Relaxed point defects in GaNi4Si7 (I41/a)

Each is one defect in a periodic cell, named by the atoms that it adds and removes. Nearby atoms may have rearranged, and its site needn't be the most stable one. Unless it was free, the lattice is the bulk crystal's, which may come from another functional.

One interstitial H atom (Ga4HNi16Si28), relaxed in r2SCAN with the lattice free:
49
Lattice="-5.3625 5.4359 0.0029 16.0916 -5.4318 -0.0003 29.4952 -19.0299 -10.8816" pbc="T T T"
Ni 38.887 -20.417 -9.529
Ni 30.886 -17.59 -9.526
Ni 36.252 -17.644 -9.525
Ni 28.118 -14.994 -9.495
Si 34.815 -16.41 -8.276
Si 37.564 -19.03 -8.203
Si 29.507 -16.296 -8.166
Si 32.195 -16.302 -8.163
Si 26.786 -13.601 -8.201
Si 29.511 -13.62 -8.186
Si 24.128 -13.506 -8.244
Si 21.429 -10.868 -8.149
H 18.623 -9.865 -6.897
Ni 30.893 -14.908 -6.844
Ni 22.763 -12.256 -6.844
Ni 28.121 -12.318 -6.848
Ni 20.06 -9.46 -6.835
Si 29.514 -13.612 -5.453
Si 21.435 -10.867 -5.463
Ga 24.141 -10.858 -5.458
Si 16.107 -8.162 -5.45
Si 21.425 -8.162 -5.452
Si 10.743 -5.43 -5.458
Si 18.769 -8.084 -5.394
Ga 13.368 -5.538 -5.341
Ni 22.738 -9.483 -4.079
Ni 20.175 -6.785 -4.054
Ni 12.058 -4.038 -4.051
Ni 14.815 -6.843 -4.048
Si 8.037 -2.722 -2.758
Si 18.798 -8.139 -2.747
Si 10.739 -5.418 -2.722
Si 13.428 -5.43 -2.712
Si 16.105 -5.44 -2.725
Si 18.777 -5.415 -2.746
Si 5.374 -2.703 -2.715
Si 10.749 -2.72 -2.705
Ni 17.495 -6.814 -1.404
Ni 9.347 -4.041 -1.411
Ni 14.73 -4.042 -1.407
Ni 6.748 -1.374 -1.402
Si 10.743 -2.715 -0.054
Si 8.061 -2.695 -0.027
Si 13.428 -2.714 -0.018
Ga 0.028 0.016 -0.029
Si 2.693 0.011 -0.014
Ga 5.358 0.001 -0.012
Si 8.064 -0.002 -0.018
Si 0.004 2.732 -0.022
